Relaxed structures from a DFT study of Co on Mo's site beside a vacancy of S in free-standing monolayer 2H-MoS2

They can include metastable forms and reference structures, such as a clean host or a free molecule. Learned potentials proposed many of the starting structures, and made any amorphous part.

A slab (CoMo35S71, charge +1), relaxed in r2SCAN+rVV10:
107
Lattice="19.0338 0 0 -9.5169 16.4837 0 0 0 19" pbc="T T F"
S 6.317 1.842 7.947
S 9.516 1.834 7.942
S 12.716 1.842 7.947
S -1.593 4.632 7.906
S 1.592 4.632 7.906
S 4.754 4.59 7.944
S 7.928 4.57 7.942
S 11.105 4.57 7.942
S 14.279 4.59 7.944
S 0 7.348 7.946
S 6.343 7.317 7.939
S 9.516 7.306 7.94
S 12.69 7.317 7.939
S -3.177 7.354 7.936
S 3.177 7.354 7.936
S 7.924 10.04 7.941
S 11.109 10.04 7.941
S -4.75 10.065 7.937
S -1.584 10.089 7.939
S 1.583 10.089 7.939
S 4.749 10.065 7.937
S -6.322 12.772 7.928
S -3.171 12.825 7.943
S 0 12.835 7.941
S 3.171 12.824 7.943
S 6.321 12.772 7.928
S 9.516 12.753 7.945
S -4.774 15.561 7.94
S -1.596 15.58 7.945
S 1.595 15.58 7.945
S 4.773 15.561 7.941
S 3.099 1.836 7.96
S 15.934 1.836 7.96
S -7.943 15.495 7.979
S 7.943 15.495 7.978
Mo 6.322 0.006 9.499
Mo 9.516 0.008 9.498
Mo 12.711 0.006 9.499
S 0 1.348 9.508
Mo 7.922 2.744 9.499
Mo 11.111 2.744 9.498
Mo 4.728 2.766 9.5
Mo 14.305 2.766 9.5
Mo -1.583 2.928 9.501
Mo 1.582 2.929 9.502
Mo -3.18 5.536 9.499
Mo -0.001 5.507 9.5
Mo 3.179 5.537 9.499
Mo 6.342 5.491 9.498
Mo 9.516 5.48 9.498
Mo 12.691 5.491 9.498
Mo -4.759 8.244 9.498
Mo 4.759 8.244 9.498
Mo 7.928 8.218 9.498
Mo 11.105 8.218 9.498
Mo -1.591 8.262 9.498
Mo 1.59 8.262 9.498
Mo 9.516 10.938 9.499
Mo -3.171 10.991 9.498
Mo 0 11.003 9.498
Mo 3.17 10.991 9.498
Mo 6.331 10.958 9.498
Mo 12.701 10.958 9.498
Mo 7.89 13.643 9.5
Mo 11.143 13.643 9.5
Mo -4.766 13.723 9.499
Mo -1.589 13.746 9.498
Mo 1.588 13.746 9.498
Mo 4.765 13.723 9.499
Co 9.516 15.786 9.503
Mo -6.34 16.462 9.501
Mo 6.339 16.462 9.501
S 3.1 1.836 11.042
S 15.933 1.836 11.042
S -7.942 15.493 11.025
S 7.941 15.493 11.025
S 6.318 1.842 11.052
S 9.516 1.834 11.055
S 12.715 1.842 11.051
S -1.594 4.633 11.094
S 1.593 4.634 11.094
S 4.755 4.591 11.054
S 7.928 4.57 11.055
S 11.105 4.57 11.055
S 14.278 4.591 11.054
S -0.001 7.349 11.052
S 6.343 7.317 11.057
S 9.517 7.306 11.055
S 12.69 7.317 11.057
S -3.178 7.355 11.061
S 3.177 7.355 11.061
S 7.924 10.04 11.056
S 11.109 10.04 11.056
S -4.749 10.065 11.059
S -1.584 10.089 11.057
S 1.583 10.089 11.057
S 4.748 10.065 11.059
S -6.321 12.771 11.07
S -3.171 12.824 11.054
S 0 12.835 11.055
S 3.17 12.824 11.054
S 6.32 12.771 11.07
S 9.516 12.751 11.054
S -4.772 15.56 11.059
S -1.595 15.58 11.052
S 1.595 15.58 11.052
S 4.771 15.56 11.059

A slab (CoMo35S71, charge +1, net moment 2 μB), relaxed in r2SCAN+rVV10:
107
Lattice="19.0338 0 0 -9.5169 16.4837 0 0 0 19" pbc="T T F"
S 3.18 1.836 7.921
S 15.853 1.836 7.921
S -1.603 4.567 7.946
S 1.602 4.567 7.946
S -6.332 12.794 7.942
S 6.331 12.794 7.942
S 9.516 12.793 7.937
S -7.93 15.529 7.903
S 7.929 15.529 7.903
S -4.748 15.555 7.934
S 4.747 15.555 7.933
S 6.346 1.84 7.959
S 9.516 1.834 7.968
S 12.687 1.84 7.959
S 4.763 4.581 7.977
S 7.931 4.58 7.98
S 11.101 4.58 7.98
S 14.27 4.581 7.977
S -3.177 7.314 7.981
S 0 7.31 7.978
S 3.176 7.314 7.981
S 6.346 7.319 7.983
S 9.516 7.32 7.984
S 12.687 7.319 7.983
S -4.759 10.057 7.975
S -1.587 10.058 7.973
S 1.586 10.058 7.973
S 4.758 10.057 7.975
S 7.93 10.058 7.972
S 11.103 10.058 7.972
S -3.167 12.805 7.959
S 0 12.809 7.964
S 3.166 12.805 7.959
S -1.584 15.564 7.957
S 1.583 15.564 7.957
S 0 1.637 8.196
Co 9.517 16.154 9.319
Mo 3.176 0.006 9.463
Mo 6.339 0 9.504
Mo 12.694 0 9.504
Mo 15.857 0.006 9.463
Mo 4.754 2.743 9.518
Mo 7.929 2.743 9.527
Mo 11.104 2.743 9.527
Mo 14.279 2.743 9.518
Mo -1.597 2.77 9.471
Mo 1.596 2.77 9.471
Mo 0 5.46 9.522
Mo 3.169 5.481 9.539
Mo 6.345 5.49 9.539
Mo 9.516 5.489 9.54
Mo 12.688 5.49 9.539
Mo 15.864 5.481 9.539
Mo -1.588 8.227 9.532
Mo 1.587 8.227 9.532
Mo 4.759 8.232 9.538
Mo 7.93 8.237 9.539
Mo 11.102 8.237 9.539
Mo 14.274 8.232 9.538
Mo -3.173 10.981 9.526
Mo 0 10.979 9.526
Mo 3.172 10.981 9.526
Mo 6.348 10.984 9.524
Mo 9.516 10.985 9.519
Mo 12.685 10.984 9.524
Mo -7.919 13.734 9.475
Mo -4.762 13.729 9.502
Mo -1.588 13.732 9.516
Mo 1.587 13.732 9.516
Mo 4.761 13.729 9.502
Mo 7.918 13.734 9.475
Mo 0 16.481 9.517
S -8.02 15.656 10.925
S 8.019 15.656 10.925
S 3.115 1.823 11.043
S 15.917 1.823 11.043
S 9.516 12.848 11.046
S -4.781 15.57 11.043
S 4.78 15.57 11.043
S 6.336 1.82 11.074
S 9.516 1.822 11.081
S 12.697 1.82 11.074
S -1.563 4.532 11.08
S 1.562 4.532 11.08
S 4.756 4.563 11.087
S 7.93 4.568 11.093
S 11.103 4.568 11.093
S 14.276 4.563 11.087
S -3.17 7.314 11.093
S 0 7.3 11.081
S 3.169 7.314 11.093
S 6.345 7.321 11.097
S 9.516 7.322 11.097
S 12.688 7.321 11.097
S -4.761 10.074 11.086
S -1.587 10.065 11.084
S 1.586 10.065 11.084
S 4.76 10.074 11.086
S 7.934 10.079 11.086
S 11.099 10.079 11.086
S -6.356 12.837 11.062
S -3.179 12.822 11.071
S 0 12.819 11.074
S 3.178 12.822 11.071
S 6.355 12.837 11.062
S -1.595 15.566 11.068
S 1.594 15.566 11.068

A slab (CoMo35S71, charge +1, net moment 4 μB), relaxed in r2SCAN+rVV10:
107
Lattice="19.0338 0 0 -9.5169 16.4837 0 0 0 19" pbc="T T F"
S 3.199 1.815 7.917
S 6.361 1.832 7.94
S 9.516 1.829 7.939
S 12.672 1.833 7.94
S 15.833 1.816 7.916
S -1.61 4.612 7.913
S 1.608 4.612 7.914
S 4.77 4.591 7.949
S 7.935 4.577 7.941
S 11.097 4.577 7.941
S 14.261 4.592 7.949
S 6.349 7.326 7.941
S 9.516 7.319 7.941
S 12.683 7.326 7.941
S -3.184 7.353 7.936
S 3.181 7.353 7.937
S -4.757 10.073 7.939
S -1.585 10.077 7.941
S 1.583 10.077 7.941
S 4.755 10.073 7.939
S 7.927 10.058 7.941
S 11.105 10.059 7.941
S -6.329 12.795 7.931
S -3.169 12.818 7.943
S -0.001 12.823 7.942
S 3.168 12.818 7.943
S 6.328 12.796 7.932
S 9.516 12.788 7.947
S -4.754 15.556 7.94
S -1.586 15.568 7.942
S 1.584 15.568 7.942
S 4.752 15.556 7.94
S -0.001 7.321 7.955
S -7.954 15.543 7.976
S 7.952 15.545 7.976
Mo 3.209 -0.001 9.5
Mo 6.347 0 9.499
Mo 9.516 0 9.499
Mo 12.686 0 9.499
Mo 15.824 0 9.5
S -0.002 1.531 9.503
Mo 4.787 2.745 9.5
Mo 7.939 2.746 9.499
Mo 11.094 2.746 9.499
Mo 14.245 2.746 9.5
Mo 1.774 2.872 9.501
Mo 17.256 2.873 9.5
Mo -3.19 5.54 9.5
Mo -0.002 5.473 9.5
Mo 3.188 5.539 9.5
Mo 6.354 5.498 9.499
Mo 9.516 5.491 9.499
Mo 12.678 5.498 9.499
Mo -1.594 8.25 9.5
Mo 1.592 8.25 9.5
Mo 7.932 8.234 9.499
Mo 11.1 8.234 9.499
Mo 4.764 8.25 9.499
Mo 14.268 8.25 9.499
Mo -3.172 10.988 9.499
Mo -0.001 10.993 9.499
Mo 3.171 10.988 9.499
Mo 6.339 10.976 9.499
Mo 9.516 10.965 9.499
Mo 12.694 10.976 9.499
Mo -7.895 13.689 9.5
Mo -4.761 13.726 9.499
Mo -1.585 13.737 9.499
Mo 1.584 13.737 9.499
Mo 4.759 13.726 9.499
Mo 7.894 13.689 9.5
Co 9.517 15.892 9.501
S -0.001 7.322 11.044
S -7.953 15.542 11.025
S 7.951 15.544 11.024
S 3.2 1.815 11.084
S 6.361 1.832 11.059
S 9.516 1.829 11.059
S 12.671 1.832 11.059
S 15.832 1.816 11.084
S -1.61 4.613 11.087
S 1.608 4.613 11.086
S 4.77 4.591 11.05
S 7.935 4.577 11.058
S 11.097 4.577 11.058
S 14.261 4.592 11.05
S 6.349 7.326 11.058
S 9.516 7.319 11.058
S 12.683 7.326 11.058
S -3.184 7.353 11.063
S 3.182 7.353 11.062
S -4.756 10.073 11.059
S -1.585 10.077 11.057
S 1.583 10.077 11.057
S 4.755 10.073 11.059
S 7.927 10.058 11.057
S 11.105 10.058 11.057
S -6.329 12.795 11.068
S -3.169 12.818 11.056
S -0.001 12.823 11.057
S 3.168 12.818 11.056
S 6.328 12.796 11.067
S 9.516 12.788 11.052
S -4.753 15.556 11.059
S -1.585 15.567 11.057
S 1.584 15.568 11.057
S 4.752 15.556 11.059

A slab (CoMo35S71, charge +1, net moment 2 μB), relaxed in HSE06:
107
Lattice="18.902 0 0 -9.451 16.3696 0 0 0 19" pbc="T T F"
S 3.161 1.824 7.93
S 15.741 1.824 7.93
S 9.451 12.707 7.949
S -7.861 15.42 7.908
S -4.707 15.449 7.944
S 4.707 15.449 7.944
S 7.861 15.42 7.909
S 6.304 1.833 7.966
S 9.451 1.827 7.976
S 12.598 1.833 7.966
S -1.597 4.559 7.951
S 1.596 4.559 7.951
S 4.731 4.558 7.985
S 7.877 4.556 7.988
S 11.024 4.556 7.988
S 14.171 4.559 7.984
S -3.156 7.276 7.991
S 0 7.274 7.989
S 3.155 7.276 7.991
S 6.303 7.277 7.993
S 9.451 7.276 7.994
S 12.599 7.277 7.993
S -4.725 9.995 7.987
S -1.575 9.997 7.986
S 1.575 9.997 7.986
S 4.724 9.995 7.987
S 7.875 9.993 7.984
S 11.027 9.993 7.984
S -6.284 12.706 7.954
S -3.143 12.721 7.971
S 0 12.726 7.976
S 3.143 12.721 7.971
S 6.284 12.706 7.955
S -1.57 15.461 7.967
S 1.57 15.461 7.967
S 0 1.659 8.2
Co 9.452 16.031 9.325
Mo 3.159 0.001 9.464
Mo 6.298 0.006 9.506
Mo 9.451 0.004 9.519
Mo 12.604 0.006 9.506
Mo 15.742 0.001 9.464
Mo 4.723 2.731 9.516
Mo 7.875 2.73 9.527
Mo 11.027 2.73 9.527
Mo 14.179 2.731 9.516
Mo -1.59 2.778 9.464
Mo 1.59 2.777 9.464
Mo 0 5.437 9.524
Mo -3.15 5.455 9.54
Mo 3.15 5.455 9.54
Mo 6.301 5.459 9.54
Mo 9.451 5.458 9.541
Mo 12.6 5.459 9.54
Mo -1.577 8.18 9.537
Mo 1.577 8.18 9.537
Mo 4.727 8.183 9.542
Mo 7.876 8.185 9.542
Mo 11.026 8.185 9.542
Mo 14.175 8.183 9.542
Mo -3.15 10.911 9.531
Mo 0 10.911 9.531
Mo 3.15 10.912 9.531
Mo 6.302 10.912 9.529
Mo 9.451 10.913 9.524
Mo 12.6 10.912 9.529
Mo -7.861 13.637 9.479
Mo -4.726 13.638 9.506
Mo -1.576 13.643 9.52
Mo 1.576 13.643 9.52
Mo 4.725 13.638 9.506
Mo 7.861 13.637 9.479
S -7.948 15.545 10.927
S 7.948 15.546 10.926
S 3.097 1.818 11.032
S 15.804 1.818 11.031
S 9.451 12.761 11.043
S -4.741 15.468 11.038
S 4.741 15.468 11.038
S 6.292 1.815 11.065
S 9.451 1.817 11.073
S 12.61 1.815 11.065
S -1.557 4.519 11.075
S 1.556 4.519 11.075
S 4.725 4.538 11.079
S 7.876 4.542 11.086
S 11.026 4.542 11.085
S 14.177 4.538 11.079
S -3.15 7.273 11.089
S 0 7.261 11.077
S 3.149 7.273 11.089
S 6.302 7.276 11.092
S 9.451 7.276 11.092
S 12.6 7.276 11.092
S -4.727 10.009 11.083
S -1.575 10.004 11.081
S 1.575 10.004 11.082
S 4.727 10.009 11.083
S 7.878 10.013 11.082
S 11.023 10.013 11.082
S -6.308 12.75 11.059
S -3.154 12.74 11.068
S 0 12.738 11.071
S 3.154 12.74 11.068
S 6.308 12.75 11.059
S -1.582 15.466 11.062
S 1.582 15.466 11.062

A slab (CoMo35S71, charge +1), relaxed in HSE06:
107
Lattice="18.902 0 0 -9.451 16.3696 0 0 0 19" pbc="T T F"
S -1.587 4.608 7.915
S 1.588 4.609 7.915
S -3.156 7.308 7.945
S 3.156 7.308 7.944
S 6.3 7.27 7.949
S 12.602 7.269 7.949
S -4.716 9.997 7.946
S -1.573 10.02 7.949
S 1.572 10.021 7.949
S 4.715 9.997 7.946
S -6.276 12.684 7.937
S 6.275 12.684 7.937
S -4.731 15.452 7.948
S 4.731 15.452 7.949
S 3.093 1.822 7.965
S 6.279 1.832 7.955
S 9.451 1.823 7.951
S 12.623 1.832 7.955
S 15.809 1.821 7.966
S 7.875 4.542 7.951
S 11.028 4.542 7.951
S 4.725 4.563 7.952
S 14.177 4.562 7.953
S 0 7.302 7.955
S 9.451 7.258 7.95
S 7.869 9.974 7.951
S 11.033 9.974 7.951
S -3.147 12.736 7.952
S 0 12.747 7.951
S 3.147 12.736 7.952
S 9.451 12.667 7.954
S -7.877 15.388 7.984
S 7.875 15.387 7.983
S -1.582 15.473 7.954
S 1.582 15.473 7.954
Mo 6.283 0.007 9.5
Mo 9.451 0.01 9.5
Mo 12.618 0.007 9.5
S 0 1.346 9.502
Mo 7.869 2.727 9.5
Mo 11.033 2.727 9.5
Mo 14.199 2.75 9.501
Mo 4.703 2.75 9.5
Mo -1.585 2.909 9.5
Mo 1.584 2.909 9.5
Mo 9.451 5.446 9.5
Mo -3.161 5.503 9.5
Mo 0 5.476 9.5
Mo 3.161 5.503 9.499
Mo 6.3 5.456 9.499
Mo 12.602 5.456 9.5
Mo -4.726 8.19 9.5
Mo -1.579 8.207 9.5
Mo 1.579 8.207 9.499
Mo 4.726 8.19 9.499
Mo 7.874 8.164 9.5
Mo 11.028 8.164 9.5
Mo -3.148 10.916 9.5
Mo 0 10.928 9.5
Mo 3.148 10.916 9.5
Mo 6.286 10.883 9.5
Mo 9.451 10.865 9.5
Mo 12.616 10.884 9.5
Mo 7.835 13.547 9.501
Mo 11.067 13.547 9.5
Mo -4.729 13.629 9.5
Mo 4.729 13.629 9.5
Mo -1.576 13.652 9.5
Mo 1.576 13.652 9.5
Co 9.449 15.666 9.501
Mo -6.284 16.347 9.5
Mo 6.284 16.346 9.501
S 3.093 1.822 11.034
S 6.279 1.832 11.045
S 9.451 1.823 11.049
S 12.623 1.832 11.045
S 15.809 1.822 11.035
S 7.875 4.542 11.048
S 11.027 4.542 11.049
S 4.725 4.563 11.047
S 14.177 4.563 11.047
S 0 7.302 11.044
S 9.451 7.258 11.049
S 7.869 9.973 11.049
S 11.033 9.973 11.049
S -3.147 12.735 11.048
S 0 12.747 11.049
S 3.147 12.735 11.048
S 9.451 12.666 11.047
S -7.876 15.388 11.018
S 7.874 15.386 11.019
S -1.582 15.473 11.046
S 1.581 15.473 11.046
S -1.587 4.609 11.085
S 1.588 4.609 11.084
S -3.156 7.308 11.055
S 3.156 7.308 11.055
S 6.3 7.27 11.05
S 12.602 7.27 11.05
S -4.716 9.997 11.053
S -1.573 10.02 11.051
S 1.572 10.02 11.051
S 4.715 9.997 11.053
S -6.275 12.684 11.063
S 6.275 12.683 11.063
S -4.731 15.452 11.052
S 4.73 15.451 11.052

A slab (CoMo35S71, charge +1), relaxed in HSE06:
107
Lattice="18.902 0 0 -9.451 16.3696 0 0 0 19" pbc="T T F"
S 3.154 1.822 7.926
S 15.744 1.819 7.929
S -1.593 4.568 7.936
S 1.594 4.564 7.938
S 9.45 12.701 7.949
S -7.871 15.422 7.904
S -4.711 15.448 7.945
S 4.707 15.446 7.945
S 7.871 15.426 7.909
S 6.303 1.83 7.966
S 9.45 1.826 7.982
S 12.597 1.831 7.968
S 4.731 4.554 7.985
S 7.876 4.553 7.993
S 11.024 4.553 7.993
S 14.171 4.554 7.985
S -3.155 7.276 7.991
S 0.001 7.281 7.983
S 3.156 7.276 7.991
S 6.302 7.274 7.997
S 9.45 7.272 7.999
S 12.599 7.274 7.996
S -4.725 9.993 7.99
S -1.575 10.001 7.986
S 1.577 10.001 7.986
S 4.727 9.995 7.991
S 7.875 9.99 7.989
S 11.028 9.989 7.988
S -6.286 12.705 7.956
S -3.144 12.722 7.974
S 0.001 12.728 7.98
S 3.146 12.722 7.975
S 6.29 12.709 7.96
S -1.571 15.461 7.971
S 1.571 15.461 7.972
S -0.006 1.668 8.151
Co 9.464 16.064 9.316
Mo -1.57 2.791 9.443
Mo 1.568 2.783 9.444
Mo 6.293 0.006 9.508
Mo 9.45 0.003 9.524
Mo 12.607 0.006 9.509
Mo 4.718 2.726 9.512
Mo 7.871 2.728 9.531
Mo 11.029 2.728 9.532
Mo 14.182 2.728 9.513
Mo 0 5.437 9.513
Mo -3.144 5.45 9.536
Mo 3.143 5.45 9.535
Mo 6.298 5.456 9.543
Mo 9.45 5.454 9.546
Mo 12.603 5.456 9.543
Mo -1.577 8.182 9.534
Mo 1.578 8.182 9.534
Mo 4.727 8.18 9.544
Mo 7.875 8.182 9.547
Mo 11.026 8.182 9.546
Mo 14.176 8.18 9.544
Mo -3.151 10.912 9.533
Mo 0 10.912 9.533
Mo 3.152 10.912 9.534
Mo 6.304 10.912 9.533
Mo 9.452 10.911 9.527
Mo 12.6 10.911 9.531
Mo -7.868 13.637 9.478
Mo -4.728 13.639 9.508
Mo -1.577 13.643 9.523
Mo 1.577 13.643 9.524
Mo 4.729 13.64 9.51
Mo 7.874 13.641 9.48
Mo -6.309 16.367 9.458
Mo 6.298 16.366 9.46
S -7.962 15.552 10.921
S 7.96 15.563 10.922
S 3.073 1.826 11.021
S 15.828 1.826 11.02
S 9.453 12.759 11.046
S -4.752 15.47 11.036
S 4.748 15.469 11.04
S 6.283 1.813 11.068
S 9.45 1.816 11.078
S 12.616 1.815 11.069
S -1.542 4.517 11.071
S 1.542 4.514 11.069
S 4.717 4.531 11.077
S 7.872 4.54 11.09
S 11.028 4.54 11.09
S 14.184 4.532 11.078
S -3.146 7.267 11.087
S 0 7.259 11.071
S 3.146 7.266 11.087
S 6.299 7.272 11.096
S 9.451 7.273 11.096
S 12.603 7.272 11.095
S -4.727 10.008 11.085
S -1.575 10.003 11.082
S 1.576 10.003 11.082
S 4.728 10.008 11.086
S 7.879 10.011 11.086
S 11.025 10.01 11.085
S -3.157 12.74 11.07
S 0 12.738 11.074
S 3.157 12.74 11.071
S -6.312 12.751 11.06
S 6.316 12.755 11.06
S -1.586 15.466 11.066
S 1.584 15.466 11.066

A slab (CoMo35S71, net moment 1 μB), relaxed in HSE06:
107
Lattice="18.902 0 0 -9.451 16.3696 0 0 0 19" pbc="T T F"
S 3.173 1.852 7.943
S -6.274 12.704 7.928
S 3.128 12.718 7.948
S 6.247 12.665 7.92
S 9.452 12.684 7.932
S -7.874 15.432 7.941
S 4.694 15.442 7.935
S 7.794 15.356 7.9
S -4.714 15.467 7.939
S 6.312 1.834 7.965
S 9.458 1.825 7.965
S 12.611 1.832 7.963
S 15.771 1.822 7.951
S 1.61 4.55 7.961
S 11.033 4.549 7.971
S -1.595 4.565 7.959
S 4.739 4.576 7.977
S 7.886 4.551 7.969
S 14.18 4.564 7.98
S -3.153 7.292 7.967
S 0.003 7.268 7.974
S 3.153 7.288 7.961
S 6.305 7.273 7.966
S 9.457 7.268 7.967
S 12.606 7.273 7.969
S -4.717 9.998 7.959
S -1.575 10.003 7.961
S 1.565 10 7.958
S 4.706 9.982 7.953
S 7.869 9.979 7.953
S 11.036 9.985 7.956
S -3.147 12.733 7.956
S -0.007 12.732 7.956
S -1.572 15.466 7.956
S 1.569 15.463 7.956
S 0.002 1.379 9.138
Co 9.38 15.686 9.377
Mo 6.304 0.001 9.502
Mo 9.452 0.002 9.508
Mo 12.6 -0.001 9.499
Mo 3.194 0.053 9.475
Mo 7.887 2.733 9.515
Mo 11.034 2.728 9.515
Mo 14.184 2.737 9.513
Mo -1.634 2.838 9.527
Mo 1.676 2.802 9.525
Mo 4.742 2.752 9.514
Mo 0.011 5.443 9.518
Mo -3.157 5.494 9.532
Mo 3.164 5.496 9.527
Mo 6.315 5.465 9.52
Mo 9.458 5.455 9.518
Mo 12.603 5.46 9.522
Mo -4.724 8.193 9.517
Mo -1.576 8.191 9.516
Mo 1.579 8.19 9.513
Mo 4.723 8.184 9.514
Mo 7.878 8.178 9.511
Mo 11.032 8.18 9.513
Mo -6.291 10.907 9.501
Mo -3.148 10.915 9.507
Mo -0.004 10.915 9.507
Mo 3.139 10.906 9.504
Mo 6.279 10.883 9.498
Mo 9.45 10.888 9.492
Mo -7.838 13.598 9.467
Mo -4.732 13.642 9.493
Mo -1.576 13.647 9.504
Mo 1.568 13.64 9.502
Mo 4.709 13.617 9.488
Mo 7.811 13.558 9.461
Mo 6.261 16.343 9.469
S -7.957 15.497 10.919
S 7.874 9.998 11.049
S 11.028 10.004 11.05
S -6.298 12.731 11.048
S -3.157 12.741 11.047
S 3.14 12.727 11.047
S 6.271 12.694 11.046
S 9.448 12.716 11.013
S 4.722 15.441 11.034
S 7.867 15.414 10.956
S -4.74 15.467 11.041
S 3.169 1.823 11.068
S 6.311 1.821 11.056
S 9.459 1.817 11.061
S 12.612 1.817 11.056
S 15.778 1.791 11.051
S 7.887 4.547 11.067
S 11.03 4.544 11.067
S -1.574 4.584 11.1
S 1.594 4.566 11.088
S 4.742 4.568 11.065
S 14.176 4.554 11.067
S -3.153 7.305 11.076
S 0.005 7.274 11.056
S 3.154 7.3 11.074
S 6.307 7.282 11.065
S 9.456 7.276 11.062
S 12.602 7.281 11.067
S -4.723 10.013 11.059
S -1.575 10.012 11.06
S 1.568 10.009 11.058
S 4.713 9.998 11.058
S -0.005 12.736 11.053
S -1.578 15.463 11.054
S 1.577 15.46 11.051

A slab (CoMo35S71, net moment 3 μB), relaxed in HSE06:
107
Lattice="18.902 0 0 -9.451 16.3696 0 0 0 19" pbc="T T F"
S 3.176 1.799 7.926
S 6.312 1.821 7.948
S 9.451 1.817 7.948
S 12.59 1.821 7.948
S 15.725 1.799 7.926
S 7.88 4.546 7.949
S 11.022 4.546 7.949
S -1.599 4.583 7.923
S 1.599 4.582 7.923
S -3.158 7.302 7.942
S 3.157 7.302 7.942
S 6.303 7.277 7.949
S 9.451 7.272 7.95
S 12.599 7.277 7.949
S -4.719 10.002 7.947
S -1.571 10.006 7.948
S 1.571 10.006 7.948
S 4.719 10.002 7.947
S 7.872 9.993 7.95
S 11.03 9.993 7.95
S -6.279 12.704 7.938
S -3.142 12.727 7.949
S 0 12.733 7.949
S 3.142 12.727 7.949
S 6.279 12.704 7.938
S -4.711 15.446 7.948
S 4.711 15.446 7.948
S -1.573 15.46 7.949
S 1.572 15.46 7.949
S 4.734 4.562 7.958
S 14.168 4.562 7.957
S 0 7.27 7.963
S 9.451 12.705 7.955
S -7.873 15.433 7.988
S 7.873 15.434 7.988
Mo 6.307 -0.001 9.499
Mo 9.451 0 9.498
Mo 12.595 -0.001 9.498
S 0 1.468 9.498
Mo 4.747 2.731 9.5
Mo 7.882 2.727 9.498
Mo 11.02 2.727 9.498
Mo 14.155 2.731 9.499
Mo 1.742 2.846 9.501
Mo 17.158 2.847 9.5
Mo 0 5.439 9.5
Mo -3.166 5.504 9.499
Mo 3.166 5.504 9.5
Mo 6.309 5.462 9.498
Mo 9.451 5.454 9.498
Mo 12.593 5.462 9.498
Mo -4.727 8.193 9.498
Mo -1.581 8.193 9.499
Mo 1.581 8.193 9.499
Mo 4.727 8.193 9.498
Mo 7.876 8.18 9.498
Mo 11.026 8.18 9.498
Mo -6.29 10.9 9.498
Mo -3.145 10.911 9.498
Mo 0 10.915 9.498
Mo 3.145 10.911 9.498
Mo 6.29 10.9 9.498
Mo 9.451 10.893 9.497
Mo -7.834 13.588 9.498
Mo -4.718 13.627 9.498
Mo -1.572 13.641 9.498
Mo 1.572 13.641 9.498
Mo 4.718 13.627 9.498
Mo 7.834 13.589 9.498
Co 9.451 15.746 9.497
Mo -6.253 16.364 9.499
Mo 6.252 16.364 9.499
S 6.313 1.821 11.049
S 9.451 1.817 11.048
S 12.589 1.821 11.049
S 7.88 4.547 11.047
S 11.022 4.547 11.047
S 4.735 4.562 11.041
S 14.167 4.562 11.04
S 0 7.272 11.035
S 6.304 7.278 11.047
S 9.451 7.272 11.045
S 12.598 7.278 11.047
S -4.719 10.002 11.049
S -1.571 10.007 11.048
S 1.571 10.007 11.048
S 4.719 10.002 11.049
S 7.872 9.994 11.045
S 11.029 9.994 11.045
S -3.142 12.727 11.047
S 0 12.733 11.047
S 3.142 12.727 11.047
S 9.451 12.705 11.04
S -7.875 15.433 11.009
S -4.71 15.445 11.049
S 4.71 15.444 11.049
S 7.875 15.433 11.009
S -1.572 15.459 11.047
S 1.572 15.459 11.047
S 3.176 1.798 11.074
S 15.725 1.798 11.073
S -1.599 4.583 11.077
S 1.599 4.583 11.077
S -3.158 7.304 11.056
S 3.158 7.303 11.056
S -6.279 12.704 11.058
S 6.279 12.704 11.057

A slab (CoMo35S71, net moment 3 μB), relaxed in HSE06:
107
Lattice="18.902 0 0 -9.451 16.3696 0 0 0 19" pbc="T T F"
S 3.158 1.817 7.941
S 15.698 1.831 7.932
S -1.582 4.612 7.93
S -7.81 15.388 7.89
S 7.887 15.451 7.947
S 6.3 1.828 7.984
S 9.44 1.822 7.996
S 12.572 1.823 7.983
S 1.587 4.541 7.98
S 4.722 4.553 8.008
S 7.867 4.553 8.007
S 11.011 4.553 8
S 14.158 4.566 7.988
S -3.155 7.298 7.987
S 0.01 7.278 8.006
S 3.153 7.27 8.015
S 6.296 7.275 8.014
S 9.442 7.276 8.008
S 12.593 7.28 7.998
S -4.716 9.996 7.99
S -1.564 10.002 7.996
S 1.582 9.998 8.008
S 4.727 9.998 8.012
S 7.87 9.998 8.002
S 11.026 9.994 7.991
S -6.261 12.69 7.953
S -3.127 12.718 7.98
S 0.009 12.725 7.996
S 3.149 12.723 7.998
S 6.293 12.721 7.979
S 9.448 12.711 7.961
S -4.69 15.442 7.953
S 4.702 15.449 7.964
S -1.564 15.457 7.985
S 1.568 15.457 7.99
S -0.035 1.634 8.267
Co 9.548 15.979 9.326
Mo 6.304 -0.001 9.522
Mo 9.448 0 9.54
Mo 12.594 0.003 9.53
Mo 15.716 0.019 9.491
Mo 1.591 2.736 9.479
Mo 4.717 2.719 9.533
Mo 7.866 2.727 9.546
Mo 11.013 2.729 9.543
Mo 14.152 2.732 9.521
Mo 17.218 2.826 9.464
Mo -0.006 5.443 9.537
Mo -3.157 5.48 9.525
Mo 12.591 5.463 9.543
Mo -4.727 8.189 9.543
Mo -1.576 8.187 9.544
Mo 11.022 8.187 9.549
Mo -6.293 10.905 9.533
Mo -3.142 10.91 9.539
Mo 0.005 10.911 9.55
Mo 6.305 10.921 9.55
Mo 9.454 10.915 9.533
Mo -7.833 13.62 9.476
Mo -4.711 13.627 9.513
Mo -1.569 13.639 9.536
Mo 1.578 13.642 9.543
Mo 4.73 13.644 9.531
Mo 7.873 13.654 9.498
Mo -6.284 16.355 9.467
Mo 3.142 5.448 9.56
Mo 6.295 5.455 9.56
Mo 9.443 5.458 9.554
Mo 1.579 8.183 9.558
Mo 4.725 8.182 9.564
Mo 7.872 8.187 9.558
Mo 3.153 10.913 9.555
S -7.916 15.501 10.934
S 7.992 15.596 10.923
S 9.464 12.765 11.047
S -4.736 15.456 11.046
S 3.097 1.797 11.051
S 6.286 1.808 11.083
S 9.442 1.816 11.092
S 12.596 1.82 11.083
S 15.77 1.817 11.054
S -1.586 4.543 11.085
S 1.544 4.496 11.084
S 4.716 4.528 11.096
S 7.87 4.541 11.102
S 11.022 4.547 11.095
S 14.174 4.551 11.073
S -3.154 7.28 11.089
S -0.004 7.263 11.09
S 3.146 7.266 11.11
S 6.3 7.274 11.11
S 9.45 7.278 11.102
S 12.599 7.279 11.094
S -4.722 10.006 11.088
S -1.573 10.002 11.094
S 1.577 10.005 11.104
S 4.732 10.012 11.104
S 7.884 10.018 11.096
S 11.027 10.014 11.087
S -6.292 12.736 11.065
S -3.148 12.733 11.08
S 0.002 12.735 11.092
S 3.159 12.741 11.091
S 6.323 12.766 11.079
S -1.581 15.46 11.082
S 1.577 15.464 11.087
S 4.737 15.467 11.068
